Relaxed structures: P63/mmc MoS2(0001) on R-3 ZnPdF6(0001)

9 cells of MoS2(0001) on 4 of ZnPdF6(0001), with [2-1-10] along [1-210]; the film is strained by +2.1% and +2.1% in the plane and −0.5% along its normal. The learned potential PET-MAD placed the film on the substrate, for up to three pairs of terminations. DFT then relaxed up to 6 Å on each side of the interface, with the rest of the substrate held and the rest of the film rigid, and the same atoms of each slab alone.

The interface (96 F, 36 Mo, 16 Pd, 72 S and 16 Zn atoms), relaxed in r2SCAN+rVV10:
236
Lattice="-9.7287 0 0 4.8644 -8.4253 0 0 0 53.76" pbc="T T F"
F -0.65 -6.898 6.813
F -3.511 -5.685 6.755
F -5.75 -4.311 6.846
F -3.082 -2.685 6.813
F -5.943 -1.473 6.755
F -8.183 -0.099 6.846
F 3.942 -7.001 6.894
F 1.652 -5.588 6.947
F -0.655 -4.276 6.871
F 1.51 -2.788 6.894
F -0.78 -1.376 6.947
F -3.087 -0.063 6.871
Zn -2.376 -6.986 7.662
Zn -4.808 -2.773 7.662
Pd -5.026 -5.69 7.937
Pd -7.458 -1.477 7.937
Pd 0.124 -5.559 7.962
Pd -2.308 -1.346 7.962
F -4.072 -7.016 9.02
F -1.628 -5.615 9.008
F -4.124 -4.224 9.001
F -6.505 -2.804 9.02
F -4.06 -1.403 9.008
F -6.556 -0.012 9.001
F 0.776 -6.996 9.152
F 3.252 -5.644 9.183
F 0.823 -4.231 9.159
F -1.656 -2.784 9.152
F 0.82 -1.431 9.183
F -1.609 -0.018 9.159
Zn 0.018 -8.401 10.296
Zn -2.415 -4.188 10.296
Zn 2.417 -4.228 10.329
Zn -0.016 -0.015 10.329
F -3.228 -8.367 11.434
F 1.636 -8.367 11.434
F -0.869 -7.038 11.434
F 3.995 -7.038 11.434
F -3.199 -5.659 11.434
F 1.665 -5.659 11.434
F -5.66 -4.154 11.434
F -0.796 -4.154 11.434
F -3.301 -2.825 11.434
F 1.563 -2.825 11.434
F -5.632 -1.446 11.434
F -0.767 -1.446 11.434
Pd -2.432 -7.021 12.553
Pd 2.432 -7.021 12.553
Pd -4.864 -2.808 12.553
Pd 0 -2.808 12.553
F -1.665 -8.383 13.671
F 3.2 -8.383 13.671
F -3.995 -7.005 13.671
F 0.869 -7.005 13.671
F -1.636 -5.676 13.671
F 3.228 -5.676 13.671
F -4.097 -4.17 13.671
F 0.767 -4.17 13.671
F -6.428 -2.792 13.671
F -1.563 -2.792 13.671
F -4.068 -1.463 13.671
F 0.796 -1.463 13.671
Zn -4.864 -5.617 14.827
Zn 0 -5.617 14.827
Zn -7.296 -1.404 14.827
Zn -2.432 -1.404 14.827
F -5.632 -7.063 15.984
F -0.767 -7.063 15.984
F -3.228 -5.558 15.984
F 1.636 -5.558 15.984
F -5.733 -4.229 15.984
F -0.869 -4.229 15.984
F -8.064 -2.851 15.984
F -3.2 -2.851 15.984
F -5.66 -1.345 15.984
F -0.796 -1.345 15.984
F -8.166 -0.017 15.984
F -3.301 -0.017 15.984
Pd -2.432 -4.213 17.102
Pd 2.432 -4.213 17.102
Pd -4.864 0 17.102
Pd 0 0 17.102
F -1.563 -8.409 18.22
F 3.301 -8.409 18.22
F -4.069 -7.08 18.22
F 0.796 -7.08 18.22
F -1.665 -5.575 18.22
F 3.2 -5.575 18.22
F -3.995 -4.196 18.22
F 0.869 -4.196 18.22
F -6.501 -2.867 18.22
F -1.636 -2.867 18.22
F -4.097 -1.362 18.22
F 0.767 -1.362 18.22
Zn 2.447 -7.003 19.337
Zn 0.018 -2.782 19.341
Zn -2.449 -7.046 19.37
Zn -4.885 -2.842 19.375
F 4.045 -7.016 20.496
F 1.653 -5.586 20.476
F -5.654 -4.235 20.535
F 1.6 -2.804 20.534
F -0.797 -1.356 20.461
F -8.076 -0.047 20.481
F 1.616 -8.406 20.587
F -0.753 -6.974 20.62
F -3.263 -5.607 20.611
F -0.802 -4.176 20.599
F -3.181 -2.764 20.634
F -5.703 -1.427 20.652
Pd -4.981 -5.689 21.684
Pd 0.169 -5.536 21.698
Pd -7.442 -1.454 21.703
Pd -2.266 -1.313 21.704
Zn -2.471 -4.218 21.916
Zn -4.914 -0.032 21.913
F 3.347 -8.409 22.748
F 0.743 -1.427 22.718
F -4.165 -6.988 22.75
F 0.858 -6.974 22.808
F 3.244 -5.689 22.764
F -4.186 -4.359 22.837
F 0.955 -4.258 22.778
F -1.559 -2.733 22.838
F -6.638 -0.093 22.825
F -1.382 -5.515 22.876
F -6.691 -2.7 22.878
F -3.807 -1.322 22.891
S -4.924 -6.58 25.582
S -1.679 -6.592 25.585
S 1.58 -6.577 25.586
S -6.537 -3.78 25.572
S -3.286 -3.768 25.585
S -0.057 -3.767 25.577
S -8.159 -0.96 25.58
S -4.926 -0.959 25.585
S -1.673 -0.967 25.586
Mo -3.299 -5.646 27.112
Mo -0.054 -5.643 27.11
Mo 3.192 -5.642 27.118
Mo -4.921 -2.837 27.107
Mo -1.672 -2.833 27.121
Mo 1.569 -2.836 27.106
Mo -6.545 -0.029 27.12
Mo -3.296 -0.026 27.115
Mo -0.054 -0.026 27.114
S -4.916 -6.581 28.644
S -1.675 -6.578 28.641
S 1.567 -6.579 28.641
S -6.538 -3.768 28.638
S -3.299 -3.773 28.639
S -0.047 -3.773 28.639
S -8.164 -0.969 28.642
S -4.917 -0.967 28.64
S -1.674 -0.961 28.645
S -3.303 -5.639 31.699
S -0.06 -5.639 31.699
S 3.183 -5.639 31.699
S -4.924 -2.83 31.699
S -1.681 -2.83 31.699
S 1.562 -2.83 31.699
S -6.546 -0.022 31.699
S -3.303 -0.022 31.699
S -0.06 -0.022 31.699
Mo -4.925 -6.575 33.238
Mo -1.682 -6.575 33.238
Mo 1.561 -6.575 33.238
Mo -6.546 -3.767 33.238
Mo -3.303 -3.767 33.238
Mo -0.06 -3.767 33.238
Mo -8.168 -0.959 33.238
Mo -4.925 -0.959 33.238
Mo -1.682 -0.959 33.238
S -3.304 -5.64 34.778
S -0.061 -5.64 34.778
S 3.182 -5.64 34.778
S -4.926 -2.831 34.778
S -1.683 -2.831 34.778
S 1.56 -2.831 34.778
S -6.547 -0.023 34.778
S -3.304 -0.023 34.778
S -0.061 -0.023 34.778
S -4.93 -6.575 37.865
S -1.687 -6.575 37.865
S 1.556 -6.575 37.865
S -6.551 -3.767 37.865
S -3.309 -3.767 37.865
S -0.066 -3.767 37.865
S -8.173 -0.958 37.865
S -4.93 -0.958 37.865
S -1.687 -0.958 37.865
Mo -3.308 -5.638 39.404
Mo -0.065 -5.638 39.404
Mo 3.178 -5.638 39.404
Mo -4.929 -2.83 39.404
Mo -1.686 -2.83 39.404
Mo 1.557 -2.83 39.404
Mo -6.551 -0.021 39.404
Mo -3.308 -0.021 39.404
Mo -0.065 -0.021 39.404
S -4.929 -6.575 40.942
S -1.686 -6.575 40.942
S 1.557 -6.575 40.942
S -6.551 -3.767 40.942
S -3.308 -3.767 40.942
S -0.065 -3.767 40.942
S -8.172 -0.958 40.942
S -4.929 -0.958 40.942
S -1.686 -0.958 40.942
S -3.307 -5.635 43.982
S -0.064 -5.635 43.982
S 3.179 -5.635 43.982
S -4.928 -2.827 43.982
S -1.685 -2.827 43.982
S 1.557 -2.827 43.982
S -6.55 -0.018 43.982
S -3.307 -0.018 43.982
S -0.064 -0.018 43.982
Mo -4.929 -6.573 45.521
Mo -1.686 -6.573 45.521
Mo 1.557 -6.573 45.521
Mo -6.55 -3.765 45.521
Mo -3.307 -3.765 45.521
Mo -0.064 -3.765 45.521
Mo -8.172 -0.956 45.521
Mo -4.929 -0.956 45.521
Mo -1.686 -0.956 45.521
S -3.307 -5.636 47.059
S -0.064 -5.636 47.059
S 3.179 -5.636 47.059
S -4.929 -2.828 47.059
S -1.686 -2.828 47.059
S 1.557 -2.828 47.059
S -6.55 -0.019 47.059
S -3.307 -0.019 47.059
S -0.064 -0.019 47.059

The strained slab of P63/mmc MoS2(0001) alone (36 Mo and 72 S atoms), relaxed in r2SCAN+rVV10:
108
Lattice="-9.7287 0 0 4.8644 -8.4253 0 0 0 34.56" pbc="T T F"
S -4.924 -6.583 6.528
S -1.681 -6.583 6.528
S 1.562 -6.583 6.528
S -6.546 -3.775 6.528
S -3.303 -3.775 6.528
S -0.06 -3.775 6.528
S -8.167 -0.966 6.528
S -4.924 -0.966 6.528
S -1.681 -0.966 6.528
Mo -3.303 -5.647 8.061
Mo -0.06 -5.647 8.061
Mo 3.183 -5.647 8.061
Mo -4.924 -2.838 8.061
Mo -1.681 -2.838 8.061
Mo 1.561 -2.838 8.061
Mo -6.546 -0.03 8.061
Mo -3.303 -0.03 8.061
Mo -0.06 -0.03 8.061
S -4.924 -6.583 9.594
S -1.681 -6.583 9.594
S 1.562 -6.583 9.594
S -6.546 -3.775 9.594
S -3.303 -3.775 9.594
S -0.06 -3.775 9.594
S -8.167 -0.966 9.594
S -4.924 -0.966 9.594
S -1.681 -0.966 9.594
S -3.302 -5.647 12.656
S -0.059 -5.647 12.656
S 3.184 -5.647 12.656
S -4.923 -2.838 12.656
S -1.68 -2.838 12.656
S 1.563 -2.838 12.656
S -6.545 -0.03 12.656
S -3.302 -0.03 12.656
S -0.059 -0.03 12.656
Mo -4.924 -6.583 14.195
Mo -1.681 -6.583 14.195
Mo 1.562 -6.583 14.195
Mo -6.545 -3.775 14.195
Mo -3.302 -3.775 14.195
Mo -0.059 -3.775 14.195
Mo -8.167 -0.966 14.195
Mo -4.924 -0.966 14.195
Mo -1.681 -0.966 14.195
S -3.303 -5.647 15.736
S -0.06 -5.647 15.736
S 3.183 -5.647 15.736
S -4.925 -2.839 15.736
S -1.682 -2.839 15.736
S 1.561 -2.839 15.736
S -6.546 -0.031 15.736
S -3.303 -0.031 15.736
S -0.06 -0.031 15.736
S -4.929 -6.583 18.823
S -1.686 -6.583 18.823
S 1.557 -6.583 18.823
S -6.55 -3.774 18.823
S -3.308 -3.774 18.823
S -0.065 -3.774 18.823
S -8.172 -0.966 18.823
S -4.929 -0.966 18.823
S -1.686 -0.966 18.823
Mo -3.307 -5.646 20.361
Mo -0.064 -5.646 20.361
Mo 3.179 -5.646 20.361
Mo -4.928 -2.838 20.361
Mo -1.685 -2.838 20.361
Mo 1.558 -2.838 20.361
Mo -6.549 -0.029 20.361
Mo -3.307 -0.029 20.361
Mo -0.064 -0.029 20.361
S -4.928 -6.583 21.9
S -1.685 -6.583 21.9
S 1.558 -6.583 21.9
S -6.549 -3.775 21.9
S -3.307 -3.775 21.9
S -0.064 -3.775 21.9
S -8.171 -0.966 21.9
S -4.928 -0.966 21.9
S -1.685 -0.966 21.9
S -3.306 -5.643 24.94
S -0.063 -5.643 24.94
S 3.18 -5.643 24.94
S -4.927 -2.834 24.94
S -1.684 -2.834 24.94
S 1.558 -2.834 24.94
S -6.549 -0.026 24.94
S -3.306 -0.026 24.94
S -0.063 -0.026 24.94
Mo -4.928 -6.581 26.479
Mo -1.685 -6.581 26.479
Mo 1.558 -6.581 26.479
Mo -6.549 -3.772 26.479
Mo -3.306 -3.772 26.479
Mo -0.063 -3.772 26.479
Mo -8.171 -0.964 26.479
Mo -4.928 -0.964 26.479
Mo -1.685 -0.964 26.479
S -3.306 -5.644 28.017
S -0.063 -5.644 28.017
S 3.18 -5.644 28.017
S -4.928 -2.836 28.017
S -1.685 -2.836 28.017
S 1.558 -2.836 28.017
S -6.549 -0.027 28.017
S -3.306 -0.027 28.017
S -0.063 -0.027 28.017
